Relaxed surfaces of PdNb2S6 (C2/m)

Miller indices refer to the conventional cell with roughly a = 12.4 Å, b = 3.3 Å, c = 10.2 Å, beta = 117.3°. A slab's termination, or an adsorbate's site, needn't be the most stable one. Unless it was free, the lattice is the bulk crystal's, which may come from another functional.

A (20-1) slab (6 Nb, 3 Pd and 18 S atoms), relaxed in r2SCAN+rVV10:
27
Lattice="3.2801 0 0 1.64 9.1245 0 0 0 30.0911" pbc="T T F"
S 3.28 8.706 7.366
S 1.64 3.005 7.908
S 3.28 5.747 7.889
Nb 1.64 7.428 8.726
Pd 1.64 1.045 9.185
Nb 3.28 3.79 9.624
S 3.28 8.2 10.449
S 1.64 5.47 10.463
S 1.64 2.521 10.989
S 3.28 0.609 13.24
S 3.28 4.048 13.773
S 1.64 6.784 13.756
Nb 3.28 8.461 14.6
Pd 3.28 2.083 15.046
Nb 1.64 4.83 15.491
S 3.28 0.119 16.318
S 3.28 6.507 16.335
S 3.28 3.558 16.851
S 1.64 1.646 19.102
S 1.64 5.091 19.643
S 3.28 7.821 19.628
Nb 3.28 0.377 20.467
Pd 1.64 3.122 20.906
Nb 3.28 5.864 21.365
S 1.64 1.162 22.183
S 1.64 7.544 22.202
S 1.64 4.585 22.725
